Relaxed point defects in Ti9Ni7Ge8 (Pm)

Each is one defect in a periodic cell, named by the atoms that it adds and removes. Nearby atoms may have rearranged, and its site needn't be the most stable one. Unless it was free, the lattice is the bulk crystal's, which may come from another functional.

One Ti vacancy (Ge32Ni28Ti35, net moment 1.8 μB), relaxed in r2SCAN:
95
Lattice="-6.2387 7.4734 0.0273 -12.4774 0 0.0545 -25.0675 0 14.5918" pbc="T T T"
Ni -3.987 1.904 0.449
Ni -10.226 5.569 0.476
Ni -10.244 1.887 0.561
Ni -16.483 5.586 0.588
Ge -7.855 1.877 0.942
Ge -7.901 5.582 0.941
Ge -14.14 1.891 0.968
Ge -14.094 5.597 0.969
Ti -6.06 0 1.318
Ti -12.357 0 1.449
Ti -12.342 3.668 1.432
Ti -6.103 3.805 1.404
Ti -15.506 0 2.326
Ti -9.221 0 2.31
Ti -9.231 3.653 2.296
Ti -15.47 3.82 2.323
Ge -17.213 1.972 2.743
Ge -10.975 5.501 2.716
Ge -11.047 1.752 2.893
Ge -17.285 5.721 2.92
Ni -7.102 1.836 3.219
Ni -13.428 1.903 3.249
Ni -13.341 5.637 3.247
Ni -19.667 5.57 3.277
Ti -17.809 0 4.111
Ni -11.625 3.693 4.129
Ni -17.863 3.78 4.156
Ge -13.96 0 4.508
Ge -13.997 3.772 4.54
Ge -20.32 0 4.625
Ge -20.236 3.702 4.567
Ti -22.007 1.924 5.101
Ti -15.792 1.886 5.06
Ti -15.768 5.55 5.074
Ti -22.031 5.588 5.088
Ti -12.684 1.87 5.925
Ti -18.91 1.829 6.039
Ti -18.923 5.604 5.952
Ti -25.149 5.644 6.066
Ge -10.908 0 6.281
Ge -17.057 0 6.504
Ge -23.386 3.734 6.479
Ge -17.147 3.74 6.452
Ni -21.044 0 6.921
Ni -14.699 0 6.856
Ni -27.228 3.734 6.897
Ni -20.989 3.739 6.869
Ni -22.742 1.844 7.73
Ni -16.475 1.899 7.739
Ni -28.981 5.63 7.758
Ni -22.714 5.574 7.766
Ge -26.604 1.864 8.221
Ge -20.392 1.864 8.208
Ge -26.631 5.61 8.236
Ge -20.365 5.609 8.193
Ti -24.772 0 8.566
Ti -18.586 0 8.599
Ti -18.645 3.735 8.633
Ti -24.884 3.738 8.66
Ti -27.995 0 9.594
Ti -21.763 0 9.592
Ti -27.931 3.743 9.582
Ti -21.692 3.731 9.555
Ge -23.508 1.944 9.983
Ge -29.742 1.958 10.028
Ge -29.747 5.53 10.01
Ge -23.503 5.515 10.001
Ni -25.905 1.834 10.529
Ni -19.668 1.848 10.514
Ni -25.906 5.625 10.541
Ni -32.144 5.639 10.556
Ti -30.371 0 11.402
Ti -24.148 0 11.388
Ni -24.165 3.72 11.431
Ni -30.404 3.754 11.458
Ge -26.533 3.733 11.838
Ge -32.865 0 11.941
Ge -26.648 0 11.91
Ge -32.772 3.74 11.865
Ti -34.611 1.901 12.403
Ti -28.375 1.927 12.37
Ti -34.613 5.546 12.397
Ti -28.372 5.573 12.376
Ti -31.483 1.836 13.341
Ti -25.26 1.821 13.332
Ti -37.722 5.637 13.368
Ti -31.498 5.652 13.36
Ge -29.638 0 13.803
Ge -35.959 3.713 13.805
Ge -29.72 3.76 13.778
Ge -35.901 0 13.878
Ni -27.31 0 14.234
Ni -33.558 3.72 14.177
Ni -39.797 3.753 14.204
Ni -33.554 0 14.259
